Crystal record: LiCd2ScTe4 (I-42m)

LiCd2ScTe4 was built from LiCd2InTe4 (I-42m; itself a constructed crystal) by replacing In by Sc.

The geometry is from PBEsol (VASP, 520 eV cutoff) under symmetry constraints. Single-point runs followed with the hybrid HSE06 (VASP). Values from the machine-learned potential PET-OMAD-S follow a separate relaxation.

Computing times, on virtual CPUs of a shared Intel Xeon server
Method | k-points | One run
PBEsol (VASP) | 6×6×6 | not given
r2SCAN (GPAW) | 6×6×6 | 11 min on 8 CPUs
mTASK (VASP) | 6×6×6 | not given
DD-r2SCANH (VASP) | 3×3×3 | not given
HSE06 (VASP) | 3×3×3 | not given
PET-OMAD-S | n/a | under 1 s on 1 CPU
One run is the wall time to compute the 8-atom cell from scratch, at fixed geometry with those k-points, plus any analysis of its bands, orbitals and charges, which differs between methods. One run of DD-r2SCANH (VASP) leaves out the run for its permittivity. Semilocal runs correct the energies, forces and stresses of HSE06 (VASP) for a coarse k-mesh, and a single run's time leaves them out.

Spin-orbit coupling is left out of the properties listed below, though the crystal holds Te. The HSE06 k-mesh is coarse, which can put its gap about 0.05 eV off.

data_LiCd2ScTe4
_symmetry_space_group_name_H-M 'I-42m'
_symmetry_Int_Tables_number 121
_cell_length_a 6.467
_cell_length_b 6.467
_cell_length_c 12.756
_cell_angle_alpha 90
_cell_angle_beta 90
_cell_angle_gamma 90
loop_
_atom_site_label
_atom_site_fract_x
_atom_site_fract_y
_atom_site_fract_z
Li1 0 0 0
Cd1 0 0.5 0.25
Sc1 0 0 0.5
Te1 0.2523 0.2523 0.3793

Band gap (eV): PBEsol gives 1.58, HSE06 gives 2.51
Formation energy (eV/atom): PBEsol gives −0.658, PET-OMAD-S gives −0.661
Volume per atom (Å³): PBEsol gives 33.34, PET-OMAD-S gives 33.32
Bulk modulus (GPa): PBEsol gives 32, PET-OMAD-S gives 31
Harmonic-mean electron mass (m_e): PBEsol gives 0.474, HSE06 gives 0.445
Shear modulus (GPa): PBEsol gives 8, PET-OMAD-S gives 8

In PBEsol the gap is indirect; the valence edge is mainly Te p; the conduction edge is mainly Sc d. r2SCAN in the program GPAW disagrees on the formation energy, giving −0.883 eV/atom. Local-orbital PBEsol in the program GPAW disagrees on the harmonic-mean electron mass, giving 0.607 m_e.

At 0 K, PBEsol finds no imaginary vibration at the zone centre.